Relaxed structures: R-3c GaF3(10-14) on Fm-3m Xe(110)

3 cells of GaF3(10-14) on 4 of Xe(110), with [3-2-1-1] along [1-10]; the film is strained by +3.5% and −0.5% in the plane and −1.2% along its normal. The learned potential PET-MAD placed the film on the substrate, for up to three pairs of terminations. DFT then relaxed up to 6 Å on each side of the interface, with the rest of the substrate held and the rest of the film rigid, and the same atoms of each slab alone.

The interface (126 F, 42 Ga and 36 Xe atoms), relaxed in r2SCAN+rVV10:
204
Lattice="8.6563 0 0 0 12.2419 0 0 0 51.84" pbc="T T F"
Xe 4.308 0.002 6.636
Xe 8.636 0.002 6.636
Xe 4.308 6.123 6.636
Xe 8.636 6.123 6.636
Xe 2.14 3.061 8.893
Xe 6.468 3.061 8.893
Xe 2.14 9.182 8.893
Xe 6.468 9.182 8.893
Xe 4.302 6.117 11.103
Xe 8.63 6.117 11.103
Xe 4.302 12.238 11.103
Xe 8.63 12.238 11.103
Xe 2.164 3.061 13.325
Xe 6.492 3.061 13.325
Xe 2.164 9.181 13.325
Xe 6.492 9.181 13.325
Xe 0 0 15.489
Xe 4.328 0 15.489
Xe 0 6.121 15.489
Xe 4.328 6.121 15.489
Xe 2.164 3.061 17.654
Xe 6.492 3.061 17.654
Xe 2.164 9.181 17.654
Xe 6.492 9.181 17.654
Xe 4.279 6.299 20.027
Xe 8.627 6.314 19.992
Xe 4.309 12.06 19.952
Xe 8.631 12.055 20.067
Xe 2.131 3.077 21.827
Xe 6.458 3.085 21.834
Xe 2.113 9.166 22.747
Xe 6.443 9.154 22.75
Xe 4.083 0.353 24.256
Xe 0.107 5.778 24.343
Xe 8.462 0.669 24.577
Xe 4.417 5.424 24.634
F 0.991 10.625 26.742
F 2.957 7.629 26.836
F 3.864 2.804 26.88
F 0.031 3.395 26.879
F 5.852 11.585 26.871
F 6.773 7.002 26.952
Ga 3.699 1.937 28.365
Ga 0.761 3.896 28.363
F 8.374 5.479 28.443
Ga 6.574 6.031 28.37
Ga 3.673 8.003 28.362
Ga 0.826 10.04 28.354
Ga 6.557 12.077 28.367
F 5.505 1.411 28.461
F 1.858 2.368 28.501
F 4.726 6.445 28.472
F 2.644 9.582 28.547
F 7.671 10.566 28.501
F 3.216 0.305 29.163
F 7.915 0.861 29.163
F 6.086 4.392 29.16
F 2.126 4.914 29.159
F 0.314 8.434 29.175
F 5.05 8.989 29.174
F 3.97 2.928 29.926
F 8.574 3.335 29.936
F 2.803 7.393 29.909
F 1.097 11.104 29.882
F 5.695 11.485 29.92
F 6.844 6.989 29.954
Ga 8.199 1.738 30.848
Ga 5.344 3.818 30.841
Ga 2.425 5.811 30.839
Ga 5.319 9.896 30.845
Ga 2.457 11.973 30.834
F 1.355 1.256 30.881
F 6.393 2.264 30.872
F 4.239 5.338 30.875
F 0.617 6.333 30.876
Ga 8.224 7.887 30.853
F 7.132 9.418 30.879
F 3.517 10.429 30.886
F 7.729 0.156 31.751
F 3.789 0.701 31.752
F 1.96 4.233 31.753
F 6.68 4.781 31.752
F 4.847 8.317 31.755
F 0.909 8.859 31.752
F 1.651 11.363 32.446
F 8.496 2.693 32.463
F 4.545 3.208 32.458
F 2.73 6.774 32.453
F 7.43 7.291 32.47
F 5.617 10.855 32.459
F 5.893 1.125 33.393
Ga 4.072 1.62 33.382
F 2.256 2.121 33.376
Ga 1.186 3.66 33.385
F 0.122 5.205 33.393
Ga 6.957 5.701 33.382
F 5.141 6.201 33.376
Ga 4.072 7.741 33.385
F 3.008 9.286 33.393
Ga 1.187 9.781 33.382
F 8.027 10.282 33.376
Ga 6.957 11.821 33.385
F 3.612 0.038 34.316
F 8.317 0.532 34.317
F 6.497 4.119 34.316
F 2.546 4.613 34.317
F 0.727 8.199 34.316
F 5.431 8.694 34.317
F 4.376 2.547 35.009
F 0.413 3.054 35.011
F 7.262 6.628 35.009
F 3.298 7.135 35.011
F 1.491 10.709 35.009
F 6.184 11.215 35.011
Ga 8.616 1.467 35.941
F 6.8 1.968 35.934
Ga 5.73 3.507 35.943
Ga 2.845 5.548 35.941
F 1.029 6.049 35.934
Ga 8.616 7.588 35.943
Ga 5.731 9.629 35.941
F 3.914 10.129 35.934
Ga 2.845 11.669 35.943
F 1.781 0.972 35.951
F 4.667 5.053 35.951
F 7.552 9.133 35.951
F 4.205 0.38 36.875
F 2.385 3.966 36.874
F 7.09 4.46 36.875
F 5.271 8.047 36.874
F 1.319 8.541 36.875
F 8.156 12.127 36.874
F 0.264 2.395 37.567
F 4.957 2.901 37.569
F 3.15 6.475 37.567
F 7.842 6.982 37.569
F 6.035 10.556 37.567
F 2.071 11.062 37.569
F 6.325 0.82 38.509
Ga 4.504 1.315 38.499
F 2.688 1.815 38.493
Ga 1.618 3.355 38.502
F 0.554 4.9 38.509
Ga 7.389 5.395 38.499
F 5.573 5.896 38.493
Ga 4.504 7.435 38.502
F 3.44 8.981 38.509
Ga 1.618 9.476 38.499
F 8.458 9.977 38.493
Ga 7.389 11.516 38.502
F 0.092 0.227 39.433
F 6.929 3.813 39.432
F 2.978 4.308 39.433
F 1.158 7.894 39.432
F 5.863 8.389 39.433
F 4.044 11.975 39.432
F 4.803 2.23 40.132
F 0.842 2.784 40.138
F 7.689 6.311 40.132
F 3.727 6.865 40.138
F 1.918 10.391 40.132
F 6.613 10.946 40.138
F 2.186 0.677 41.012
Ga 0.377 1.194 41.041
F 7.221 1.679 41.003
Ga 6.129 3.212 41.047
F 5.071 4.758 41.012
Ga 3.263 5.275 41.041
F 1.45 5.76 41.003
Ga 0.358 7.292 41.047
F 7.956 8.839 41.012
Ga 6.148 9.355 41.041
F 4.336 9.841 41.003
Ga 3.244 11.373 41.047
F 4.604 0.005 42.002
F 2.9 3.696 41.996
F 7.49 4.086 42.002
F 5.785 7.776 41.996
F 1.719 8.166 42.002
F 0.014 11.857 41.996
F 0.647 2.078 42.717
F 5.386 2.662 42.722
F 3.533 6.159 42.717
F 8.271 6.743 42.722
F 6.418 10.239 42.717
F 2.5 10.823 42.722
F 6.704 0.545 43.344
F 0.933 4.625 43.344
F 3.819 8.706 43.344
F 3.076 1.524 43.367
F 5.962 5.605 43.367
F 0.191 9.685 43.367
Ga 4.889 1.056 43.536
Ga 2.006 3.08 43.534
Ga 7.775 5.137 43.536
Ga 4.891 7.161 43.534
Ga 2.004 9.218 43.536
Ga 7.777 11.242 43.534
F 2.563 3.432 45.126
F 5.448 7.512 45.126
F 8.334 11.593 45.126
F 4.787 0.491 45.169
F 7.673 4.572 45.169
F 1.902 8.652 45.169

The strained slab of R-3c GaF3(10-14) alone (126 F and 42 Ga atoms), relaxed in r2SCAN+rVV10:
168
Lattice="8.6563 0 0 0 12.2419 0 0 0 32" pbc="T T F"
F 0.275 3.615 6.814
F 6.722 6.586 6.821
F 0.928 10.628 6.794
F 6.075 11.801 6.797
F 3.856 2.743 6.929
F 2.954 7.57 6.919
Ga 3.688 1.937 8.444
Ga 0.81 3.937 8.416
Ga 6.571 5.969 8.421
Ga 3.653 7.996 8.437
Ga 0.807 10.046 8.408
Ga 6.579 12.098 8.416
F 5.486 1.403 8.579
F 1.855 2.376 8.581
F 8.385 5.482 8.589
F 4.746 6.47 8.574
F 2.628 9.585 8.572
F 7.641 10.553 8.575
F 3.197 0.303 9.232
F 7.931 0.862 9.232
F 6.069 4.361 9.242
F 2.167 4.937 9.241
F 0.317 8.434 9.232
F 5.029 9.005 9.227
F 8.564 3.321 9.948
F 1.088 11.1 9.938
F 5.686 11.47 9.94
F 3.953 2.926 10.008
F 6.844 7.013 9.957
F 2.803 7.415 10.002
Ga 8.2 1.75 10.909
Ga 5.333 3.812 10.919
Ga 2.427 5.82 10.919
Ga 8.214 7.883 10.903
F 7.123 9.415 10.947
Ga 5.313 9.899 10.901
F 3.507 10.427 10.944
Ga 2.446 11.971 10.899
F 1.355 1.259 10.957
F 6.394 2.268 10.952
F 4.24 5.343 10.959
F 0.619 6.339 10.953
F 7.726 0.168 11.821
F 3.776 0.699 11.822
F 1.955 4.235 11.819
F 6.669 4.787 11.819
F 4.833 8.327 11.824
F 0.888 8.862 11.818
F 8.491 2.711 12.52
F 4.537 3.213 12.534
F 2.717 6.784 12.529
F 7.408 7.287 12.513
F 5.613 10.867 12.509
F 1.636 11.365 12.509
F 2.246 2.127 13.445
F 5.131 6.207 13.445
F 8.016 10.288 13.445
F 5.883 1.131 13.462
Ga 4.062 1.626 13.451
Ga 1.176 3.666 13.454
F 0.112 5.211 13.462
Ga 6.947 5.706 13.451
Ga 4.062 7.747 13.454
F 2.998 9.292 13.462
Ga 1.176 9.787 13.451
Ga 6.947 11.827 13.454
F 3.602 0.044 14.384
F 8.306 0.538 14.386
F 6.487 4.125 14.384
F 2.536 4.619 14.386
F 0.716 8.205 14.384
F 5.421 8.7 14.386
F 4.366 2.553 15.078
F 0.403 3.06 15.08
F 7.252 6.634 15.078
F 3.288 7.141 15.08
F 1.481 10.714 15.078
F 6.173 11.221 15.08
F 1.771 0.978 16.02
Ga 8.606 1.473 16.009
F 6.79 1.974 16.003
Ga 5.72 3.513 16.012
F 4.656 5.059 16.02
Ga 2.835 5.554 16.009
F 1.019 6.055 16.003
Ga 8.606 7.594 16.012
F 7.542 9.139 16.02
Ga 5.72 9.634 16.009
F 3.904 10.135 16.003
Ga 2.835 11.675 16.012
F 4.194 0.386 16.944
F 2.375 3.972 16.942
F 7.08 4.466 16.944
F 5.261 8.053 16.942
F 1.309 8.547 16.944
F 8.146 12.133 16.942
F 0.254 2.401 17.636
F 4.947 2.907 17.638
F 3.139 6.481 17.636
F 7.832 6.988 17.638
F 6.025 10.562 17.636
F 2.061 11.068 17.638
F 6.315 0.825 18.578
Ga 4.494 1.32 18.567
F 2.677 1.821 18.561
Ga 1.608 3.361 18.57
F 0.544 4.906 18.578
Ga 7.379 5.401 18.567
F 5.563 5.902 18.561
Ga 4.493 7.441 18.57
F 3.429 8.987 18.578
Ga 1.608 9.482 18.567
F 8.448 9.982 18.561
Ga 7.379 11.522 18.57
F 0.082 0.233 19.502
F 6.919 3.819 19.501
F 2.967 4.314 19.502
F 1.148 7.9 19.501
F 5.853 8.394 19.502
F 4.034 11.981 19.501
F 4.793 2.236 20.201
F 0.832 2.79 20.206
F 7.679 6.316 20.201
F 3.717 6.871 20.206
F 1.908 10.397 20.201
F 6.603 10.951 20.206
F 2.175 0.683 21.081
Ga 0.367 1.2 21.11
F 7.211 1.685 21.072
Ga 6.119 3.217 21.115
F 5.061 4.764 21.081
Ga 3.253 5.28 21.11
F 1.44 5.766 21.072
Ga 0.348 7.298 21.115
F 7.946 8.845 21.081
Ga 6.138 9.361 21.11
F 4.325 9.847 21.072
Ga 3.234 11.379 21.115
F 4.594 0.011 22.071
F 2.89 3.702 22.064
F 7.479 4.092 22.071
F 5.775 7.782 22.064
F 1.709 8.172 22.071
F 0.004 11.863 22.064
F 0.637 2.084 22.786
F 5.376 2.668 22.791
F 3.522 6.165 22.786
F 8.261 6.749 22.791
F 6.408 10.245 22.786
F 2.49 10.829 22.791
F 6.694 0.551 23.413
F 3.066 1.53 23.436
F 0.923 4.631 23.413
F 5.952 5.611 23.436
F 3.809 8.712 23.413
F 0.181 9.691 23.436
Ga 4.879 1.062 23.605
Ga 1.996 3.086 23.603
Ga 7.765 5.143 23.605
Ga 4.881 7.167 23.603
Ga 1.994 9.224 23.605
Ga 7.767 11.247 23.603
F 4.777 0.497 25.237
F 2.553 3.437 25.195
F 7.663 4.577 25.237
F 5.438 7.518 25.195
F 1.892 8.658 25.237
F 8.323 11.599 25.195
